Relaxed crystal structures

ThAl4C4 (I4/m), relaxed in r2SCAN:
{"group": "I4/m", "cell": {"a": 8.223, "c": 3.333}, "sites": [["Th", "2a", 0, 0, 0], ["Al", "8h", 0.1798, 0.3584, 0], ["C", "8h", 0.4108, 0.2475, 0]]}

ThAl4C4 (I4/m), relaxed in r2SCANh:
{"group": "I4/m", "cell": {"a": 8.211, "c": 3.327}, "sites": [["Th", "2a", 0, 0, 0], ["Al", "8h", 0.1798, 0.3583, 0], ["C", "8h", 0.4109, 0.2477, 0]]}

LaAl3C3 (P63/mmc), relaxed in r2SCAN:
{"group": "P6_3/mmc", "cell": {"a": 3.483, "c": 17.952}, "sites": [["La", "2a", 0, 0, 0], ["Al", "4f", "1/3", "2/3", 0.1389], ["Al", "2d", "1/3", "2/3", 0.75], ["C", "4f", "1/3", "2/3", 0.6008], ["C", "2c", "1/3", "2/3", 0.25]]}

SrAl2C2 (P-3m1), relaxed in r2SCAN:
{"group": "P-3m1", "cell": {"a": 3.519, "c": 6.584}, "sites": [["Sr", "1a", 0, 0, 0], ["Al", "2d", "1/3", "2/3", 0.6268], ["C", "2d", "1/3", "2/3", 0.3013]]}

BaAl2C2 (P-3m1), relaxed in r2SCAN:
{"group": "P-3m1", "cell": {"a": 3.553, "c": 6.99}, "sites": [["Ba", "1a", 0, 0, 0], ["Al", "2d", "1/3", "2/3", 0.62], ["C", "2d", "1/3", "2/3", 0.3142]]}

Al3BC (P63/mmc), relaxed in r2SCAN:
{"group": "P6_3/mmc", "cell": {"a": 3.486, "c": 11.474}, "sites": [["Al", "4f", "1/3", "2/3", 0.0757], ["Al", "2b", 0, 0, 0.25], ["B", "2a", 0, 0, 0], ["C", "2c", "1/3", "2/3", 0.25]]}

Al3BC (P63cm), relaxed in r2SCAN:
{"group": "P6_3cm", "cell": {"a": 6.032, "c": 11.475}, "sites": [["Al", "6c", 0.315, 0, 0.076], ["Al", "6c", 0.3516, 0, 0.4234], ["Al", "2a", 0, 0, 0.2775], ["Al", "4b", "1/3", "2/3", 0.2292], ["B", "2a", 0, 0, 0.4838], ["B", "4b", "1/3", "2/3", 0.0117], ["C", "6c", 0.3329, 0, 0.2501]]}

SrAl2C2 (Pnma), relaxed in r2SCAN:
{"group": "Pnma", "cell": {"a": 8.553, "b": 3.5, "c": 9.078}, "sites": [["Sr", "4c", 0.2556, 0.25, 0.3265], ["Al", "4c", 0.0423, 0.25, 0.61], ["Al", "4c", 0.1012, 0.25, 0.0553], ["C", "4c", 0.4875, 0.25, 0.6523], ["C", "4c", 0.3506, 0.25, 0.0385]]}

SrAl2C2 (I4/mmm), relaxed in r2SCAN:
{"group": "I4/mmm", "cell": {"a": 3.591, "c": 11.255}, "sites": [["Sr", "2a", 0, 0, 0], ["Al", "4d", 0, 0.5, 0.25], ["C", "4e", 0, 0, 0.336]]}

SrAl2C2 (Amm2), relaxed in r2SCAN:
{"group": "Amm2", "cell": {"a": 3.672, "b": 3.567, "c": 11.558}, "sites": [["Sr", "2b", 0.5, 0, 0.727], ["Al", "2a", 0, 0, 0.4881], ["Al", "2b", 0.5, 0, 0.0006], ["C", "2a", 0, 0, 0.0836], ["C", "2b", 0.5, 0, 0.4171]]}

BaAl2C2 (I4/mmm), relaxed in r2SCAN:
{"group": "I4/mmm", "cell": {"a": 3.641, "c": 11.753}, "sites": [["Ba", "2a", 0, 0, 0], ["Al", "4d", 0, 0.5, 0.25], ["C", "4e", 0, 0, 0.3302]]}

BaAl2C2 (I4/mcm), relaxed in r2SCAN:
{"group": "I4/mcm", "cell": {"a": 6.617, "c": 8.797}, "sites": [["Ba", "4a", 0, 0, 0.25], ["Al", "8h", 0.1327, 0.6327, 0], ["C", "8h", 0.3366, 0.8366, 0]]}

BaAl2C2 (Amm2), relaxed in r2SCAN:
{"group": "Amm2", "cell": {"a": 3.702, "b": 3.628, "c": 12.157}, "sites": [["Ba", "2b", 0.5, 0, 0.7285], ["Al", "2a", 0, 0, 0.4925], ["Al", "2b", 0.5, 0, 0.0024], ["C", "2a", 0, 0, 0.0811], ["C", "2b", 0.5, 0, 0.4271]]}
